Relaxed structures from a DFT study of As on S's site in Ge4Se3S (P-1)

They can include metastable forms and reference structures, such as a clean host or a free molecule. Learned potentials proposed many of the starting structures, and made any amorphous part.

A periodic cell (AsGe32S7Se24, charge -1), relaxed in r2SCAN+rVV10:
64
Lattice="-11.7588 0.0165 -0.0215 3.5389 -2.9523 -10.8487 -3.7098 -11.5476 0.0072" pbc="T T T"
Ge -6.98 -7.56 -9.606
Ge -11.732 -13.454 -9.54
Ge -5.887 -13.459 -9.532
Ge -9.32 -10.513 -9.465
Ge -1.051 -7.704 -9.518
Ge -4.594 -4.803 -9.506
Ge -3.411 -10.604 -9.433
Ge 1.423 -4.842 -9.397
Se -1.112 -5.178 -9.256
Se -8.386 -13.801 -9.229
Se -2.472 -13.843 -9.232
Se -5.935 -10.935 -9.228
Se -0.068 -10.921 -9.236
Se -3.554 -8.077 -9.236
Se -9.48 -7.984 -9.228
Se -7.053 -5.102 -9.182
S -2.967 -10.962 -7.058
S -8.849 -10.886 -7.089
Se -6.518 -7.968 -7.084
S -4.067 -5.172 -7.117
Se -0.657 -8.012 -7.004
S -10.052 -5.108 -7.023
Se -1.717 -2.262 -7.043
Se -7.622 -2.11 -7.023
Ge -6.461 -10.484 -6.75
Ge -4.014 -7.559 -6.753
Ge -1.679 -4.811 -6.762
Ge -2.913 -13.377 -6.734
Ge -8.808 -13.295 -6.726
Ge -12.341 -10.561 -6.732
Ge -9.912 -7.524 -6.704
Ge -7.767 -4.564 -6.237
Ge -12.695 -12.658 -4.225
Ge 0.384 -4.022 -4.213
Ge -3.11 -1.141 -4.151
Ge -4.355 -9.779 -4.143
Ge -10.231 -9.728 -4.147
Ge -2.043 -6.966 -4.149
Ge -7.942 -6.888 -4.084
Ge -5.483 -3.925 -4.082
As -8.895 -3.616 -3.972
Se -10.166 -12.255 -3.86
Se -11.298 -6.547 -3.855
Se -4.303 -12.302 -3.799
S -1.982 -9.359 -3.772
S -7.858 -9.315 -3.812
Se -5.434 -6.466 -3.828
S -3.098 -3.547 -3.798
Se -10.764 -9.36 -1.65
Se -4.894 -9.351 -1.657
Se -11.862 -3.617 -1.713
Se -9.4 -0.686 -1.702
Se -3.548 -0.661 -1.653
Se -8.352 -6.472 -1.6
Se -2.488 -6.445 -1.646
Se -5.966 -3.563 -1.609
Ge -8.486 -3.922 -1.481
Ge -13.283 -9.718 -1.417
Ge -7.409 -9.681 -1.437
Ge -2.618 -3.912 -1.425
Ge -10.862 -6.83 -1.332
Ge -4.972 -6.832 -1.325
Ge -0.107 -1.135 -1.265
Ge -6.05 -1.025 -1.342

A periodic cell (AsGe32S7Se24, charge +1), relaxed in r2SCAN+rVV10:
64
Lattice="-11.7588 0.0165 -0.0215 3.5389 -2.9523 -10.8487 -3.7098 -11.5476 0.0072" pbc="T T T"
Ge -5.938 -13.401 -9.565
Ge -11.78 -13.449 -9.477
Ge -6.936 -7.693 -9.497
Ge -1.046 -7.668 -9.509
Ge -4.572 -4.77 -9.481
Ge -9.321 -10.593 -9.439
Ge -3.452 -10.568 -9.426
Ge 1.313 -4.777 -9.431
Se -9.443 -8.044 -9.259
Se -8.435 -13.782 -9.227
Se -2.532 -13.826 -9.169
Se -5.984 -10.875 -9.205
Se -0.078 -10.943 -9.176
Se -3.547 -8.025 -9.193
Se -7.081 -5.15 -9.245
Se -1.179 -5.131 -9.206
S -8.893 -10.921 -7.057
S -4.163 -5.113 -7.084
Se -1.79 -2.183 -7.05
S -3.022 -10.901 -7.043
Se -6.542 -7.97 -6.99
Se -0.626 -8.014 -7.014
S -9.89 -5.23 -7.023
Se -7.642 -2.256 -6.979
Ge -7.448 -4.79 -6.751
Ge -8.825 -13.335 -6.71
Ge -2.996 -13.299 -6.687
Ge -0.63 -10.558 -6.682
Ge -6.507 -10.534 -6.704
Ge -9.859 -7.71 -6.742
Ge -4.05 -7.507 -6.674
Ge -1.771 -4.71 -6.744
Ge 0.598 -4.369 -4.989
Ge -6.858 -12.644 -4.169
Ge -2.039 -6.939 -4.169
Ge -12.864 -12.583 -4.08
Ge -10.268 -9.752 -4.135
Ge -4.418 -9.7 -4.095
Ge -7.909 -6.899 -4.065
Ge -5.459 -3.953 -4.091
Se -11.268 -6.641 -3.917
S -3.042 -3.545 -3.925
Se -10.295 -12.305 -3.818
Se -4.35 -12.243 -3.825
S -7.876 -9.327 -3.792
S -2.03 -9.309 -3.772
Se -5.371 -6.494 -3.826
As -9.359 -3.512 -3.425
Se -11.425 -3.488 -1.912
Se -2.418 -6.367 -1.657
Ge -2.332 -3.869 -1.676
Se -3.584 -0.677 -1.664
Se -10.803 -9.318 -1.637
Se -4.91 -9.324 -1.603
Se -5.809 -3.584 -1.591
Se -9.494 -0.512 -1.601
Se -8.268 -6.547 -1.549
Ge -7.436 -9.684 -1.41
Ge -13.34 -9.55 -1.412
Ge -10.814 -6.788 -1.353
Ge -4.938 -6.78 -1.317
Ge -0.16 -1.071 -1.336
Ge -6.067 -1.043 -1.34
Ge -8.259 -4.068 -1.076

A periodic cell (AsGe32S7Se24, atomic moments summing to 0.7 μB), relaxed in r2SCAN+rVV10:
64
Lattice="-11.7588 0.0165 -0.0215 3.5389 -2.9523 -10.8487 -3.7098 -11.5476 0.0072" pbc="T T T"
Ge -11.771 -13.425 -9.571
Ge -6.967 -7.618 -9.558
Ge -5.888 -13.435 -9.515
Ge -9.331 -10.552 -9.465
Ge -1.091 -7.672 -9.506
Ge -4.564 -4.802 -9.458
Ge -3.444 -10.574 -9.406
Ge 1.352 -4.807 -9.434
Se -9.471 -8.017 -9.262
Se -8.389 -13.805 -9.239
Se -2.502 -13.817 -9.217
Se -5.966 -10.909 -9.191
Se -0.09 -10.912 -9.237
Se -3.583 -8.046 -9.177
Se -7.064 -5.118 -9.223
Se -1.166 -5.142 -9.205
S -8.886 -10.903 -7.082
S -9.994 -5.137 -7.072
S -4.107 -5.13 -7.073
Se -7.623 -2.167 -7.064
S -2.985 -10.943 -7.036
Se -6.559 -7.953 -7.041
Se -0.651 -8.004 -7.004
Se -1.748 -2.22 -7.016
Ge -2.937 -13.352 -6.703
Ge -8.811 -13.318 -6.735
Ge -12.357 -10.543 -6.735
Ge -6.508 -10.492 -6.709
Ge -9.898 -7.563 -6.744
Ge -4.051 -7.528 -6.693
Ge -1.711 -4.755 -6.707
Ge -7.638 -4.687 -6.622
Ge -11.267 -4.053 -4.28
Ge -8.913 -1.186 -4.273
Ge -2.031 -6.966 -4.15
Ge -4.36 -9.752 -4.142
Ge -10.215 -9.727 -4.143
Ge -3.132 -1.131 -4.118
Ge -7.961 -6.852 -4.03
Ge -5.523 -3.891 -4.018
As -8.776 -3.7 -3.961
Se -11.275 -6.571 -3.863
Se -10.137 -12.269 -3.845
Se -4.315 -12.28 -3.841
S -1.979 -9.364 -3.8
S -7.855 -9.314 -3.8
Se -5.451 -6.433 -3.823
S -3.097 -3.534 -3.806
Se -11.822 -3.604 -1.763
Se -4.893 -9.338 -1.652
Se -2.471 -6.45 -1.656
Se -9.398 -0.717 -1.734
Se -10.768 -9.365 -1.64
Se -3.541 -0.656 -1.612
Ge -13.284 -9.746 -1.452
Se -8.342 -6.487 -1.527
Ge -8.468 -3.94 -1.481
Ge -2.576 -3.905 -1.456
Se -5.945 -3.561 -1.523
Ge -7.412 -9.666 -1.429
Ge -10.858 -6.836 -1.336
Ge -4.958 -6.818 -1.318
Ge -0.112 -1.12 -1.348
Ge -6.044 -1.02 -1.32

A periodic cell (AsGe32S7Se24, charge +1), relaxed in r2SCAN+rVV10:
64
Lattice="-11.7588 0.0165 -0.0215 3.5389 -2.9523 -10.8487 -3.7098 -11.5476 0.0072" pbc="T T T"
Ge -11.787 -13.418 -9.571
Ge -5.903 -13.428 -9.496
Ge -9.333 -10.554 -9.458
Ge -1.108 -7.668 -9.495
Ge -6.967 -7.626 -9.52
Ge -3.46 -10.571 -9.387
Ge -4.573 -4.8 -9.43
Ge 1.319 -4.794 -9.441
Se -8.408 -13.801 -9.256
Se -0.101 -10.903 -9.258
Se -9.474 -8.014 -9.286
Se -7.079 -5.119 -9.259
Se -2.525 -13.801 -9.231
Se -5.985 -10.899 -9.175
Se -3.599 -8.036 -9.154
Se -1.2 -5.13 -9.199
S -8.906 -10.903 -7.075
S -10.006 -5.133 -7.082
Se -7.639 -2.167 -7.07
S -2.991 -10.947 -7.025
Se -0.653 -8.003 -7
Se -6.588 -7.927 -7.004
S -4.14 -5.113 -7.046
Se -1.771 -2.206 -6.997
Ge -8.814 -13.324 -6.753
Ge -12.359 -10.545 -6.756
Ge -9.902 -7.572 -6.77
Ge -2.95 -13.355 -6.714
Ge -6.529 -10.486 -6.694
Ge -4.069 -7.519 -6.675
Ge -7.65 -4.694 -6.689
Ge -1.736 -4.741 -6.704
Ge -11.228 -4.088 -4.332
Ge -8.872 -1.198 -4.309
Ge -2.016 -6.973 -4.156
Ge -10.202 -9.726 -4.145
Ge -4.359 -9.749 -4.144
Ge -3.137 -1.115 -4.097
Ge -7.942 -6.841 -3.977
As -8.723 -3.729 -3.978
Se -4.318 -12.281 -3.861
Se -11.243 -6.591 -3.888
Ge -5.533 -3.882 -3.943
Se -10.115 -12.282 -3.847
S -1.97 -9.372 -3.825
S -7.842 -9.307 -3.8
Se -5.435 -6.422 -3.808
S -3.103 -3.526 -3.811
Se -11.79 -3.61 -1.807
Se -9.387 -0.731 -1.762
Se -2.439 -6.46 -1.66
Se -10.761 -9.364 -1.638
Se -4.878 -9.343 -1.648
Se -3.541 -0.659 -1.583
Ge -13.28 -9.756 -1.481
Se -8.324 -6.501 -1.477
Ge -8.451 -3.964 -1.495
Ge -2.54 -3.911 -1.473
Se -5.936 -3.56 -1.457
Ge -7.4 -9.663 -1.427
Ge -10.855 -6.832 -1.355
Ge -0.098 -1.129 -1.379
Ge -4.926 -6.826 -1.298
Ge -6.05 -1.006 -1.31

A periodic cell (AsGe32S7Se24, atomic moments summing to 0.7 μB), relaxed in r2SCAN+rVV10:
64
Lattice="-11.7588 0.0165 -0.0215 3.5389 -2.9523 -10.8487 -3.7098 -11.5476 0.0072" pbc="T T T"
Ge -11.788 -13.418 -9.564
Ge -7 -7.574 -9.572
Ge -5.905 -13.436 -9.511
Ge -9.356 -10.524 -9.468
Ge -1.104 -7.677 -9.498
Ge -4.603 -4.793 -9.467
Ge -3.456 -10.574 -9.408
Ge 1.342 -4.8 -9.422
Se -9.501 -7.988 -9.256
Se -8.409 -13.796 -9.248
Se -2.525 -13.805 -9.225
Se -5.978 -10.909 -9.21
Se -0.113 -10.896 -9.228
Se -3.602 -8.046 -9.199
Se -7.086 -5.095 -9.192
Se -1.18 -5.143 -9.22
S -8.9 -10.883 -7.088
Se -6.57 -7.947 -7.057
S -10.052 -5.111 -7.056
S -4.116 -5.131 -7.087
Se -7.65 -2.125 -7.057
S -3.013 -10.938 -7.038
Se -0.678 -7.996 -6.995
Se -1.769 -2.221 -7.015
Ge -2.956 -13.351 -6.714
Ge -8.832 -13.297 -6.748
Ge -0.627 -10.553 -6.708
Ge -6.517 -10.481 -6.73
Ge -9.927 -7.537 -6.74
Ge -4.061 -7.529 -6.714
Ge -1.723 -4.765 -6.723
Ge -7.727 -4.618 -6.491
Ge -10.238 -9.709 -4.155
Ge 0.427 -4.034 -4.214
Ge -8.956 -1.138 -4.237
Ge -4.377 -9.747 -4.132
Ge -7.96 -6.876 -4.069
Ge -2.068 -6.941 -4.116
Ge -3.125 -1.135 -4.138
Ge -5.503 -3.898 -4.047
As -8.835 -3.662 -4.007
Se -10.17 -12.247 -3.864
Se -11.311 -6.538 -3.863
Se -4.319 -12.279 -3.821
S -7.867 -9.32 -3.814
S -2 -9.343 -3.788
Se -5.449 -6.446 -3.828
S -3.091 -3.543 -3.803
Se -10.778 -9.345 -1.652
Se -11.844 -3.592 -1.723
Se -9.413 -0.695 -1.709
Se -4.914 -9.336 -1.644
Se -8.355 -6.47 -1.569
Se -2.496 -6.44 -1.623
Se -5.967 -3.558 -1.558
Se -3.565 -0.651 -1.632
Ge -8.491 -3.925 -1.526
Ge -13.295 -9.715 -1.441
Ge -7.432 -9.666 -1.443
Ge -2.606 -3.892 -1.44
Ge -10.867 -6.816 -1.344
Ge -4.992 -6.816 -1.319
Ge -0.129 -1.104 -1.307
Ge -6.065 -1.02 -1.346

A periodic cell (AsGe32S7Se24, charge -1), relaxed in r2SCAN+rVV10:
64
Lattice="-11.7588 0.0165 -0.0215 3.5389 -2.9523 -10.8487 -3.7098 -11.5476 0.0072" pbc="T T T"
Ge -11.742 -13.442 -9.566
Ge -6.961 -7.613 -9.582
Ge -5.867 -13.461 -9.529
Ge -9.316 -10.551 -9.465
Ge -1.06 -7.688 -9.523
Ge -4.549 -4.817 -9.474
Ge -3.419 -10.587 -9.43
Ge 1.394 -4.82 -9.438
Se -8.364 -13.817 -9.229
Se -2.474 -13.832 -9.214
Se -5.939 -10.935 -9.217
Se -0.069 -10.926 -9.224
Se -3.559 -8.062 -9.211
Se -9.465 -8.022 -9.236
Se -1.126 -5.163 -9.234
Se -7.035 -5.127 -9.177
S -8.853 -10.911 -7.086
S -2.973 -10.949 -7.051
Se -6.518 -7.987 -7.063
S -4.054 -5.17 -7.091
S -9.991 -5.141 -7.071
Se -7.602 -2.163 -7.055
Se -0.644 -8.005 -7.012
Se -1.715 -2.244 -7.03
Ge -2.912 -13.359 -6.697
Ge -8.794 -13.323 -6.73
Ge -12.348 -10.545 -6.723
Ge -6.47 -10.509 -6.737
Ge -9.89 -7.552 -6.724
Ge -4.013 -7.561 -6.718
Ge -1.665 -4.788 -6.725
Ge -7.651 -4.667 -6.508
Ge -11.303 -4.014 -4.229
Ge -8.945 -1.174 -4.231
Ge -4.362 -9.756 -4.142
Ge -10.227 -9.74 -4.14
Ge -2.038 -6.951 -4.133
Ge -7.965 -6.871 -4.072
Ge -5.508 -3.914 -4.084
Ge -3.115 -1.148 -4.149
As -8.818 -3.68 -3.972
Se -11.291 -6.552 -3.85
Se -10.144 -12.268 -3.846
Se -4.299 -12.286 -3.833
S -1.987 -9.352 -3.787
S -7.863 -9.326 -3.803
Se -5.449 -6.459 -3.835
S -3.088 -3.546 -3.804
Se -4.899 -9.341 -1.655
Se -11.844 -3.601 -1.717
Se -9.402 -0.689 -1.704
Se -10.769 -9.373 -1.647
Se -8.353 -6.487 -1.578
Se -2.494 -6.438 -1.644
Se -5.943 -3.577 -1.59
Se -3.532 -0.669 -1.644
Ge -8.482 -3.92 -1.48
Ge -13.289 -9.723 -1.436
Ge -7.415 -9.684 -1.439
Ge -2.602 -3.895 -1.446
Ge -10.861 -6.845 -1.332
Ge -4.983 -6.819 -1.336
Ge -0.118 -1.113 -1.327
Ge -6.029 -1.048 -1.33

A periodic cell (AsGe72S17Se54, atomic moments summing to 0.7 μB), relaxed in r2SCAN+rVV10:
144
Lattice="7.2487 8.5952 -10.8559 7.1351 8.7137 10.8612 10.3895 -8.62 10.8881" pbc="T T T"
S 5.497 6.36 -7.055
Se 7.86 9.32 -7.026
Ge 7.853 6.79 -6.578
Ge 13.423 4.639 -4.084
Ge 7.531 4.663 -4.083
Ge 10.01 7.61 -4.104
As 6.648 7.886 -3.931
Se 10.05 5.066 -3.826
S 12.417 7.98 -3.776
Se 4.696 2.173 -1.628
Se 10.568 2.189 -1.623
Se 7.116 5.067 -1.587
Se 12.973 5.085 -1.598
Se 9.508 7.949 -1.612
Se 11.912 10.856 -1.617
Ge 2.174 1.847 -1.414
Ge 13.919 1.847 -1.4
Ge 8.04 1.86 -1.415
Ge 6.974 7.62 -1.442
Ge 12.835 7.627 -1.411
Ge 11.769 13.393 -1.413
Ge 4.611 4.709 -1.336
Ge 10.468 4.72 -1.331
Ge 9.407 10.477 -1.34
Ge 6.076 1.031 1.37
Ge 11.953 1.027 1.382
Ge 17.836 1.016 1.368
Ge 10.884 6.794 1.39
Ge 16.759 6.789 1.39
Ge 15.664 12.606 1.374
Ge 8.52 3.884 1.469
Ge 14.392 3.886 1.467
Ge 13.314 9.666 1.456
Se 3.572 0.668 1.645
Se 13.159 12.206 1.648
Se 15.337 0.642 1.685
Se 9.449 0.651 1.663
Se 17.74 3.546 1.706
Se 5.991 3.564 1.675
Se 11.865 3.562 1.687
Se 8.382 6.422 1.665
Se 14.252 6.423 1.668
Se 10.79 9.333 1.675
Se 16.663 9.326 1.673
Se 15.56 15.12 1.716
S 4.156 -2.244 3.814
S 10.027 -2.248 3.835
S 3.071 3.544 3.797
S 8.946 3.519 3.834
S 14.821 3.518 3.84
Se 5.402 6.476 3.842
S 7.859 9.304 3.787
S 13.751 9.302 3.821
Se 10.187 12.236 3.846
Se 6.481 0.688 3.868
Se 12.364 0.689 3.88
Se 11.288 6.465 3.885
Se 17.159 6.457 3.893
Se 16.073 12.222 3.866
Ge 3.127 1.115 4.128
Ge 7.918 6.882 4.141
Ge 10.232 9.688 4.15
Ge 18.587 12.642 4.145
Ge 12.71 12.652 4.132
Ge 6.527 -1.869 4.157
Ge 12.417 -1.859 4.195
Ge 9.003 1.088 4.152
Ge 14.885 1.092 4.181
Ge 5.445 3.927 4.15
Ge 11.326 3.908 4.174
Ge 17.194 3.894 4.213
Ge 13.814 6.876 4.158
Ge 16.134 9.681 4.16
Ge 14.567 -1.061 6.718
Ge 16.905 1.768 6.747
Ge 7.591 4.759 6.741
Ge 13.463 4.755 6.748
Ge 12.384 10.536 6.746
Ge 12.064 -3.988 6.782
Ge 8.644 -0.999 6.768
Ge 5.113 1.803 6.751
Ge 10.986 1.785 6.764
Ge 19.348 4.76 6.768
Ge 9.914 7.574 6.759
Ge 15.77 7.589 6.778
Ge 21.656 7.577 6.787
Ge 18.249 10.544 6.76
Se 8.693 -3.555 7.044
Se 14.573 -3.599 7.047
Se 7.634 2.211 7.042
Se 13.511 2.2 7.042
Se 19.406 2.222 7.045
Se 12.433 7.982 7.045
Se 18.299 7.996 7.047
S 11.019 -0.636 7.104
S 9.967 5.146 7.091
S 15.838 5.166 7.094
S 21.721 5.15 7.107
S 14.754 10.921 7.085
S 20.628 10.924 7.097
Se 9.196 -6.428 9.244
Se 14.001 -0.678 9.199
Se 16.422 2.257 9.216
Se 7.046 5.121 9.226
Se 12.928 5.102 9.237
Se 18.795 5.117 9.242
Se 11.608 -3.534 9.264
Se 8.116 -0.66 9.253
Se 10.546 2.235 9.256
Se 9.46 8.022 9.251
Se 15.343 8.026 9.265
Se 21.211 8.022 9.271
Ge 9.102 -3.894 9.539
Ge 11.487 -0.988 9.467
Ge 8.04 1.876 9.543
Ge 13.929 1.853 9.53
Ge 10.403 4.774 9.461
Ge 16.263 4.792 9.455
Ge 12.84 7.638 9.546
Ge 18.705 7.648 9.542
Ge 6.959 7.652 9.531
Ge 15.387 -1.81 12.225
Ge 14.293 3.973 12.234
Ge 20.169 3.972 12.238
Ge 13.008 -4.716 12.321
Ge 11.933 1.064 12.308
Ge 17.82 1.051 12.3
Ge 10.817 6.835 12.314
Ge 16.732 6.825 12.329
Ge 22.618 6.82 12.33
Se 12.874 -2.175 12.521
Se 15.293 0.726 12.524
Se 11.786 3.605 12.51
Se 17.666 3.596 12.518
Se 14.203 6.505 12.535
Se 20.09 6.503 12.559
S 12.378 0.7 14.677
Se 14.701 3.629 14.733
Ge 12.43 -1.725 15.013
Ge 14.754 1.08 15.011
Ge 17.224 4.045 15.011
Ge 16.872 1.927 17.627
Se 16.927 -0.619 17.916
S 19.25 2.305 17.964

A periodic cell (AsGe72S17Se54, charge -1), relaxed in r2SCAN+rVV10:
144
Lattice="7.2487 8.5952 -10.8559 7.1351 8.7137 10.8612 10.3895 -8.62 10.8881" pbc="T T T"
S 5.391 6.405 -6.986
Ge 10.34 9.748 -6.729
Ge 7.679 6.95 -6.211
Ge 7.535 4.637 -4.063
Ge 13.424 4.622 -4.107
Ge 10.008 7.605 -4.081
Ge 12.347 10.406 -4.112
Se 10.058 5.056 -3.822
S 12.408 7.981 -3.795
Se 4.695 2.162 -1.625
Se 10.567 2.176 -1.62
Se 7.123 5.042 -1.585
Se 12.985 5.086 -1.614
Se 9.512 7.94 -1.606
Se 11.918 10.861 -1.615
Ge 6.986 7.593 -1.49
Ge 2.174 1.831 -1.417
Ge 8.039 1.844 -1.421
Ge 13.923 1.839 -1.405
Ge 12.826 7.632 -1.417
Ge 9.404 10.484 -1.353
Ge 11.775 13.399 -1.414
Ge 4.6 4.7 -1.344
Ge 10.48 4.709 -1.322
Ge 15.636 12.694 1.349
Ge 6.038 1.048 1.366
Ge 11.938 1.041 1.38
Ge 17.831 1.015 1.39
Ge 10.86 6.824 1.373
Ge 16.742 6.827 1.377
Ge 8.506 3.907 1.455
Ge 14.386 3.915 1.466
Ge 13.296 9.721 1.458
Se 3.528 0.699 1.64
Se 9.426 0.674 1.65
Se 5.977 3.587 1.648
Se 8.351 6.449 1.647
Se 13.124 12.262 1.649
Se 15.318 0.667 1.667
Se 11.857 3.58 1.669
Se 17.728 3.573 1.652
Se 14.228 6.459 1.657
Se 10.771 9.361 1.655
Se 16.647 9.361 1.652
Se 15.527 15.159 1.727
S 4.138 -2.214 3.801
S 10.005 -2.229 3.82
S 8.932 3.545 3.825
S 14.821 3.546 3.83
S 3.058 3.581 3.797
Se 5.385 6.498 3.848
S 7.839 9.325 3.797
S 13.73 9.338 3.821
Se 6.455 0.705 3.864
Se 12.347 0.701 3.877
Se 18.202 0.799 3.906
Se 11.269 6.489 3.875
Se 17.142 6.485 3.875
Se 10.158 12.253 3.856
Se 16.051 12.262 3.853
Ge 6.506 -1.857 4.131
Ge 8.981 1.115 4.139
Ge 5.438 3.948 4.131
Ge 7.906 6.906 4.133
Ge 13.799 6.914 4.148
Ge 19.663 6.897 4.147
Ge 10.221 9.707 4.136
Ge 16.125 9.731 4.14
Ge 12.681 12.701 4.143
Ge 18.562 12.682 4.127
Ge 12.408 -1.857 4.162
Ge 14.875 1.121 4.156
Ge 11.319 3.935 4.156
Ge 17.213 3.913 4.168
Ge 14.471 -1.058 6.701
Ge 10.98 1.79 6.75
Ge 16.873 1.851 6.71
Ge 13.454 4.747 6.743
Ge 7.57 4.77 6.735
Ge 9.899 7.572 6.745
Ge 12.355 10.535 6.74
Ge 18.238 10.538 6.75
Ge 12.06 -4.01 6.77
Ge 8.639 -0.999 6.752
Ge 19.345 4.758 6.761
Ge 15.772 7.578 6.758
As 16.954 -0.668 6.935
Se 8.694 -3.554 7.032
Se 14.566 -3.611 7.044
Se 7.628 2.217 7.022
Se 13.51 2.194 7.02
Se 19.411 2.224 7.038
Se 12.427 7.981 7.024
Se 18.304 7.99 7.034
S 11.018 -0.63 7.079
S 9.953 5.148 7.073
S 21.725 5.141 7.103
S 15.829 5.163 7.081
S 14.74 10.914 7.067
S 20.623 10.91 7.086
Se 8.105 -0.661 9.237
Se 13.993 -0.679 9.211
Se 10.542 2.243 9.241
Se 16.426 2.236 9.223
Se 7.055 5.101 9.232
Se 12.922 5.106 9.231
Se 18.798 5.107 9.248
Se 9.467 8.005 9.24
Se 15.328 8.015 9.248
Se 9.2 -6.438 9.252
Se 11.615 -3.537 9.256
Se 21.21 8.013 9.264
Ge 11.474 -0.986 9.448
Ge 10.396 4.784 9.45
Ge 16.265 4.771 9.447
Ge 9.109 -3.901 9.535
Ge 13.926 1.85 9.522
Ge 8.034 1.879 9.534
Ge 12.819 7.638 9.536
Ge 18.702 7.638 9.541
Ge 6.974 7.623 9.571
Ge 15.367 -1.786 12.223
Ge 14.276 3.993 12.221
Ge 20.151 3.987 12.238
Ge 12.998 -4.69 12.31
Ge 11.921 1.086 12.3
Ge 17.804 1.066 12.303
Ge 16.711 6.837 12.316
Ge 10.738 6.856 12.286
Ge 22.631 6.834 12.378
Se 12.854 -2.145 12.508
Se 15.278 0.749 12.506
Se 11.771 3.625 12.497
Se 17.639 3.612 12.508
Se 14.184 6.524 12.504
Se 20.075 6.518 12.519
S 12.358 0.728 14.675
Se 14.679 3.647 14.726
Ge 14.744 1.097 14.998
Ge 17.207 4.065 15.002
Ge 14.423 -1.032 17.635
Ge 16.864 1.916 17.626
Se 16.941 -0.625 17.929
S 19.248 2.284 17.962

A periodic cell (AsGe72S17Se54, charge +1), relaxed in r2SCAN+rVV10:
144
Lattice="7.2487 8.5952 -10.8559 7.1351 8.7137 10.8612 10.3895 -8.62 10.8881" pbc="T T T"
S 5.595 6.297 -7.021
Se 7.842 9.287 -6.958
Ge 8.031 6.744 -6.73
Ge 10.084 7.569 -4.076
Ge 7.599 4.645 -4.048
Se 4.232 4.88 -3.944
Se 10.137 5.021 -3.825
S 12.468 7.964 -3.783
Se 4.708 2.173 -1.639
Se 10.603 2.157 -1.618
Se 13.066 5.051 -1.613
Se 9.614 7.912 -1.591
Se 11.916 10.845 -1.623
Se 7.189 4.974 -1.549
Ge 2.184 1.839 -1.433
Ge 8.071 1.845 -1.408
Ge 13.951 1.84 -1.418
Ge 4.643 4.715 -1.378
Ge 12.941 7.591 -1.406
Ge 11.769 13.385 -1.434
Ge 10.55 4.685 -1.318
Ge 9.415 10.46 -1.341
Ge 7.168 7.463 -1.099
Ge 11.926 1.056 1.331
Ge 17.846 1.017 1.415
Ge 6.058 1.059 1.359
Ge 14.398 3.905 1.445
Ge 10.899 6.814 1.366
Ge 16.768 6.814 1.366
Ge 13.313 9.668 1.437
Ge 15.677 12.575 1.371
Ge 8.521 3.891 1.452
Se 3.545 0.692 1.644
Se 9.421 0.687 1.64
Se 14.258 6.447 1.641
Se 10.788 9.346 1.649
Se 13.159 12.22 1.644
Se 15.564 15.117 1.648
Se 15.316 0.668 1.667
Se 5.984 3.593 1.653
Se 11.87 3.586 1.652
Se 17.759 3.551 1.665
Se 8.389 6.437 1.662
Se 16.663 9.35 1.661
S 4.136 -2.212 3.816
S 9.972 -2.228 3.808
Se 12.337 0.707 3.842
S 3.062 3.564 3.805
S 8.947 3.554 3.821
S 14.827 3.554 3.82
S 7.849 9.323 3.805
S 13.747 9.312 3.813
Se 10.198 12.231 3.827
Se 6.472 0.716 3.863
Se 5.403 6.489 3.881
Se 11.294 6.481 3.869
Se 17.176 6.469 3.86
Se 16.064 12.259 3.877
Ge 6.53 -1.832 4.139
Ge 12.353 -1.837 4.105
Ge 3.132 1.145 4.145
Ge 8.999 1.131 4.14
Ge 14.851 1.142 4.14
Ge 5.453 3.932 4.143
Ge 11.335 3.933 4.146
Ge 13.822 6.891 4.141
Ge 10.235 9.68 4.134
Ge 12.726 12.511 4.138
Ge 17.225 3.917 4.159
Ge 7.918 6.912 4.159
Ge 16.131 9.695 4.152
Ge 14.708 -1.434 5.854
Ge 12.091 -4.066 6.691
Ge 6.223 -3.987 6.739
Ge 8.701 -1.024 6.717
Ge 5.113 1.796 6.744
Ge 11.02 1.825 6.72
Ge 7.584 4.763 6.747
Ge 13.458 4.786 6.741
Ge 15.787 7.598 6.746
Ge 12.392 10.526 6.729
Ge 18.274 10.522 6.747
Ge 16.744 1.908 6.819
Ge 19.327 4.719 6.773
Ge 9.919 7.558 6.752
Se 8.758 -3.57 7.004
S 11.118 -0.631 6.961
Se 7.635 2.209 7.015
Se 13.536 2.231 7.019
Se 12.445 7.972 7.03
Se 18.324 7.976 7.022
Se 19.329 2.159 7.061
S 9.974 5.133 7.074
S 21.719 5.11 7.093
S 15.84 5.19 7.082
S 14.776 10.934 7.073
S 20.662 10.9 7.072
As 16.491 -0.577 7.467
Se 14.454 -0.584 8.991
Se 11.709 -3.514 9.186
Ge 11.796 -0.998 9.202
Se 8.232 -0.674 9.213
Se 10.566 2.221 9.218
Se 7.051 5.107 9.234
Se 12.938 5.098 9.235
Se 9.475 8.01 9.245
Se 15.352 8.027 9.239
Se 9.231 -6.421 9.254
Se 16.408 2.386 9.292
Se 18.802 5.117 9.256
Se 21.241 8.005 9.251
Ge 10.411 4.766 9.441
Ge 9.165 -3.875 9.506
Ge 8.072 1.857 9.51
Ge 13.966 1.864 9.518
Ge 16.262 4.905 9.462
Ge 6.964 7.641 9.516
Ge 12.846 7.64 9.532
Ge 18.73 7.649 9.526
Ge 14.28 3.996 12.227
Ge 20.17 3.966 12.211
Ge 13.034 -4.71 12.317
Ge 15.411 -1.803 12.263
Ge 11.944 1.072 12.307
Ge 17.822 1.068 12.318
Ge 10.852 6.867 12.302
Ge 16.695 6.858 12.293
Ge 22.566 6.869 12.3
Se 12.892 -2.158 12.469
Se 15.3 0.733 12.51
Se 11.774 3.621 12.506
Se 17.666 3.615 12.513
Se 14.174 6.53 12.505
Se 20.076 6.514 12.497
S 12.381 0.708 14.677
Se 14.697 3.637 14.724
Ge 12.456 -1.716 14.973
Ge 14.765 1.083 14.999
Ge 11.347 4.072 15
Ge 17.213 4.058 15.001
Ge 14.413 -1.057 17.617
Ge 16.865 1.91 17.626
Se 16.942 -0.636 17.908
S 19.258 2.256 17.939
